Relaxed surfaces of CdS2 (Pbca)

Miller indices refer to the conventional cell with roughly a = 6.3 Å, b = 6.4 Å, c = 18.9 Å. A slab's termination, or an adsorbate's site, needn't be the most stable one. Unless it was free, the lattice is the bulk crystal's, which may come from another functional.

A (001) slab (12 Cd and 24 S atoms), relaxed in r2SCAN+rVV10 with the first 16 atoms held:
36
Lattice="6.3096 0 0 0 6.3746 0 0 0 31.3843" pbc="T T F"
S 0.604 3.094 11.48
S 2.55 6.281 11.48
S 3.761 2.552 13.543
S 5.704 5.74 13.543
Cd 3.155 0 14.102
Cd 0 3.187 14.102
S 0.606 0.635 14.661
S 2.549 3.822 14.661
S 3.759 0.094 16.724
S 5.705 3.281 16.724
Cd 6.291 0.694 17.306
Cd 3.173 3.881 17.306
S 2.55 1.338 17.873
S 0.605 4.525 17.873
S 5.705 1.338 19.865
S 3.76 4.525 19.865
S 3.746 3.166 7.053
S 5.718 6.353 7.053
Cd 6.157 2.483 7.905
Cd 3.307 5.67 7.905
S 2.542 1.913 8.228
S 0.613 5.101 8.228
S 5.68 1.827 10.388
S 3.784 5.015 10.388
Cd 3.096 2.461 10.836
Cd 0.059 5.649 10.836
Cd 3.181 0.686 20.486
Cd 6.284 3.873 20.486
S 0.631 0.075 20.959
S 2.524 3.263 20.959
S 3.762 0.669 23.177
S 5.702 3.856 23.177
Cd 0.103 0.123 23.51
Cd 3.051 3.31 23.51
S 0.605 2.573 24.308
S 2.549 5.76 24.308

A (001) slab (12 Cd and 24 S atoms), relaxed in r2SCAN+rVV10:
36
Lattice="6.3096 0 0 0 6.3746 0 0 0 31.455" pbc="T T F"
S 5.705 1.83 7.108
S 3.759 5.017 7.108
Cd 3.278 2.572 7.929
Cd 6.186 5.759 7.929
S 0.62 3.125 8.213
S 2.535 6.312 8.213
S 3.796 2.505 10.487
S 5.668 5.692 10.487
Cd 0.069 3.14 10.873
Cd 3.085 6.327 10.873
S 0.596 0.615 11.537
S 2.559 3.803 11.537
S 3.744 0.098 13.553
S 5.721 3.285 13.553
Cd 6.259 0.709 14.199
Cd 3.205 3.897 14.199
S 2.544 1.343 14.712
S 0.611 4.53 14.712
S 5.699 1.343 16.743
S 3.766 4.53 16.743
Cd 3.105 0.709 17.256
Cd 0.05 3.897 17.256
S 0.589 0.098 17.902
S 2.566 3.285 17.902
S 3.75 0.615 19.918
S 5.714 3.803 19.918
Cd 3.224 3.14 20.582
Cd 6.24 6.327 20.582
S 0.641 2.505 20.968
S 2.514 5.692 20.968
S 3.774 3.125 23.242
S 5.69 6.312 23.242
Cd 0.124 2.572 23.526
Cd 3.031 5.759 23.526
S 2.55 1.83 24.347
S 0.604 5.017 24.347

A (010) slab (24 Cd and 48 S atoms), relaxed in r2SCAN+rVV10:
72
Lattice="6.3096 0 0 0 19.0675 0 0 0 26.6172" pbc="T T F"
S 5.69 3.811 7.203
S 2.535 5.723 7.203
S 3.727 0.627 7.744
S 0.572 8.907 7.744
Cd 3.206 3.27 8.024
Cd 0.051 6.263 8.024
S 0.605 2.625 8.413
S 3.76 6.909 8.413
S 2.511 12.133 8.366
S 5.666 16.468 8.366
Cd 6.126 0.02 8.664
Cd 2.971 9.513 8.664
S 5.649 9.993 9.047
S 2.494 18.608 9.047
Cd 0.104 12.612 9.319
Cd 3.258 15.99 9.319
S 3.772 13.27 9.607
S 0.617 15.331 9.607
S 3.802 3.777 10.52
S 0.647 5.756 10.52
Cd 0.084 3.197 11.009
Cd 3.239 6.337 11.009
S 5.667 0.596 11.159
S 2.512 8.938 11.159
Cd 3.067 0.07 11.636
Cd 6.222 9.463 11.636
S 2.57 2.676 11.777
S 5.725 6.858 11.777
S 0.649 12.087 11.805
S 3.804 16.515 11.805
Cd 3.225 12.767 12.21
Cd 0.07 15.834 12.21
S 3.743 10.104 12.363
S 0.588 18.497 12.363
S 5.747 13.319 12.966
S 2.592 15.282 12.966
S 5.747 3.785 13.651
S 2.592 5.748 13.651
S 3.743 0.57 14.255
S 0.588 8.964 14.255
Cd 3.225 3.234 14.407
Cd 0.07 6.3 14.407
S 0.649 2.553 14.812
S 3.804 6.981 14.812
S 2.57 12.209 14.841
S 5.725 16.392 14.841
Cd 3.067 9.604 14.981
Cd 6.222 18.997 14.981
S 5.667 10.13 15.458
S 2.512 18.471 15.458
Cd 0.084 12.731 15.609
Cd 3.239 15.871 15.609
S 3.802 13.311 16.097
S 0.647 15.29 16.097
S 3.772 3.737 17.011
S 0.617 5.797 17.011
Cd 0.104 3.078 17.298
Cd 3.258 6.456 17.298
S 5.649 0.459 17.57
S 2.494 9.075 17.57
Cd 6.126 9.554 17.953
Cd 2.971 19.047 17.953
S 0.605 12.158 18.204
S 3.76 16.443 18.204
S 2.511 2.599 18.251
S 5.666 6.934 18.251
Cd 3.206 12.804 18.594
Cd 0.051 15.797 18.594
S 3.727 10.16 18.874
S 0.572 18.441 18.874
S 5.69 13.345 19.415
S 2.535 15.257 19.415

A (100) slab (24 Cd and 48 S atoms), relaxed in r2SCAN+rVV10:
72
Lattice="6.3746 0 0 0 19.0675 0 0 0 25.0559" pbc="T T F"
S 3.3 2.555 7.081
S 1.377 5.655 7.096
S 3.85 8.865 7.095
S 6.262 12.089 7.081
S 1.81 15.189 7.096
S 5.712 18.398 7.095
Cd 3.339 0.052 7.939
Cd 0.867 3.208 7.946
Cd 6.223 9.585 7.939
Cd 2.32 12.741 7.946
Cd 3.776 6.33 7.962
Cd 5.786 15.864 7.962
S 0.663 0.488 8.235
S 0.098 6.861 8.236
S 2.524 10.022 8.235
S 3.089 16.394 8.236
S 4.562 3.722 8.281
S 5 13.256 8.281
S 3.89 0.599 10.41
S 1.384 3.824 10.422
S 3.235 6.943 10.412
S 5.672 10.133 10.41
S 1.803 13.358 10.422
S 6.327 16.477 10.412
Cd 0.603 6.395 10.818
Cd 2.584 15.929 10.818
Cd 0.11 0.065 10.852
Cd 3.975 3.27 10.894
Cd 3.078 9.599 10.852
Cd 5.587 12.804 10.894
S 0.142 2.638 11.591
S 4.504 5.805 11.604
S 0.582 8.995 11.582
S 3.045 12.171 11.591
S 5.058 15.338 11.604
S 2.605 18.528 11.582
S 3.329 2.638 13.465
S 1.317 5.805 13.452
S 3.769 8.995 13.474
S 6.233 12.171 13.465
S 1.87 15.338 13.452
S 5.793 18.528 13.474
Cd 3.297 0.065 14.204
Cd 0.788 3.27 14.162
Cd 3.79 6.395 14.238
Cd 6.265 9.599 14.204
Cd 2.4 12.804 14.162
Cd 5.772 15.929 14.238
S 0.703 0.599 14.646
S 4.572 3.824 14.634
S 0.048 6.943 14.644
S 2.485 10.133 14.646
S 4.99 13.358 14.634
S 3.14 16.477 14.644
S 3.851 0.488 16.821
S 1.374 3.722 16.775
S 3.285 6.861 16.82
S 5.711 10.022 16.821
S 1.813 13.256 16.775
S 6.277 16.394 16.82
Cd 0.152 0.052 17.117
Cd 4.054 3.208 17.11
Cd 0.588 6.33 17.093
Cd 3.036 9.585 17.117
Cd 5.508 12.741 17.11
Cd 2.599 15.864 17.093
S 0.113 2.555 17.975
S 4.565 5.655 17.96
S 0.663 8.865 17.961
S 3.074 12.089 17.975
S 4.997 15.189 17.96
S 2.524 18.398 17.961

A (106) slab (48 Cd and 96 S atoms), relaxed in r2SCAN+rVV10:
144
Lattice="6.3746 0 0 0 42.3882 0 0 0 25.7633" pbc="T T F"
S 1.925 26.849 7.538
S 5.057 12.805 7.552
S 0.494 41.06 7.665
S 2.735 6.727 7.82
S 4.181 20.818 7.811
S 2.903 35.021 7.833
Cd 5.145 6.828 8.004
Cd 0.186 21.016 8.049
Cd 0.496 35.092 8.019
S 2.949 38.811 8.128
S 2.643 10.584 8.183
S 4.371 24.657 8.219
S 5.004 3.299 8.295
S 0.093 17.47 8.313
S 0.631 31.579 8.269
Cd 0.306 11.331 8.642
S 3.425 12.466 8.722
Cd 0.339 25.383 8.702
S 3.585 26.555 8.683
Cd 5.273 39.561 8.737
S 2.192 40.682 8.733
Cd 2.683 4.352 8.822
S 6.352 4.827 8.773
Cd 2.967 32.625 8.779
S 5.677 33.103 8.819
Cd 4.08 18.464 8.878
S 1.361 19.008 8.945
S 1.866 1.815 9.248
S 3.269 15.955 9.25
S 1.308 22.97 9.236
S 3.792 30.087 9.226
S 5.654 8.967 9.284
S 6.315 37.218 9.297
Cd 2.934 8.443 9.808
Cd 3.921 22.487 9.806
Cd 2.69 36.738 9.828
Cd 6.264 29.919 10.134
Cd 5.79 1.637 10.152
Cd 0.756 15.826 10.191
S 3.124 1.198 10.795
S 0.522 8.29 10.821
S 4.505 15.381 10.831
S 0.073 22.407 10.842
S 2.541 29.507 10.793
S 5.102 36.553 10.862
S 0.068 12.069 11.178
S 0.604 26.176 11.209
S 3.11 33.233 11.314
S 4.961 40.307 11.254
S 2.514 4.984 11.36
Cd 6.327 5.693 11.424
S 4.567 19.086 11.39
Cd 3.121 26.965 11.382
Cd 3.89 12.85 11.467
Cd 0.754 19.847 11.501
Cd 5.699 33.969 11.511
Cd 2.394 41.1 11.503
S 3.818 6.579 11.629
S 5.687 27.763 11.582
S 1.31 13.667 11.667
S 3.289 20.695 11.71
S 1.856 34.844 11.698
S 6.237 41.896 11.679
S 3.277 10.307 11.939
S 1.89 38.492 11.938
S 3.756 24.406 11.96
S 5.675 3.242 12.249
S 6.312 31.501 12.233
S 1.337 17.336 12.252
Cd 3.067 2.849 12.873
Cd 0.742 10.129 12.867
Cd 3.929 16.949 12.896
Cd 6.255 24.229 12.891
Cd 2.573 31.173 12.896
Cd 5.761 38.294 12.867
S 4.524 9.742 13.511
S 2.488 23.836 13.515
S 3.125 37.965 13.531
S 0.569 2.672 13.803
S 0.09 16.771 13.824
S 5.077 30.975 13.825
S 0.102 6.383 14.053
S 4.498 13.411 14.096
S 0.63 20.499 14.134
S 3.049 27.57 14.085
S 5.043 34.622 14.065
S 2.499 41.703 14.181
Cd 3.941 7.231 14.263
Cd 0.702 14.228 14.296
Cd 3.14 21.385 14.339
Cd 5.581 28.366 14.26
Cd 2.512 35.497 14.253
Cd 6.309 0.113 14.381
S 1.38 7.992 14.373
S 5.701 22.094 14.404
S 6.297 36.233 14.45
S 1.773 29.16 14.509
S 3.792 0.902 14.554
S 3.255 15.009 14.585
S 3.26 4.671 14.921
S 1.317 11.697 14.932
S 3.709 18.788 14.942
S 1.915 32.913 14.901
S 6.311 25.88 14.968
S 5.728 39.959 14.97
Cd 3.944 11.252 15.572
Cd 2.602 25.441 15.611
Cd 3.077 39.547 15.63
Cd 5.877 32.728 15.936
Cd 0.734 4.591 15.957
Cd 6.122 18.635 15.956
S 4.496 4.108 16.528
S 0.082 11.123 16.514
S 2.467 18.111 16.479
S 5.053 25.264 16.515
S 3.127 32.248 16.466
S 0.605 39.379 16.537
S 4.548 8.07 16.818
Cd 0.892 8.614 16.885
Cd 5.87 22.726 16.941
S 2.49 36.363 16.944
S 0.238 14.612 17.042
S 3.164 22.251 16.991
S 5.379 28.785 17.031
Cd 2.085 29.905 17.026
Cd 6.154 36.841 16.985
S 0.398 0.523 17.08
Cd 3.526 1.695 17.061
Cd 3.493 15.747 17.121
S 1.183 2.421 17.544
S 3.28 9.608 17.451
S 1.816 23.779 17.468
S 3.819 37.887 17.494
S 5.83 16.494 17.581
S 6.136 30.655 17.635
Cd 3.373 6.062 17.715
Cd 3.683 34.374 17.744
Cd 1.958 20.25 17.76
S 5.922 20.351 17.943
S 6.09 34.446 17.93
S 0.994 6.26 17.953
S 3.681 28.407 18.098
S 5.113 0.229 18.225
S 1.87 14.273 18.211
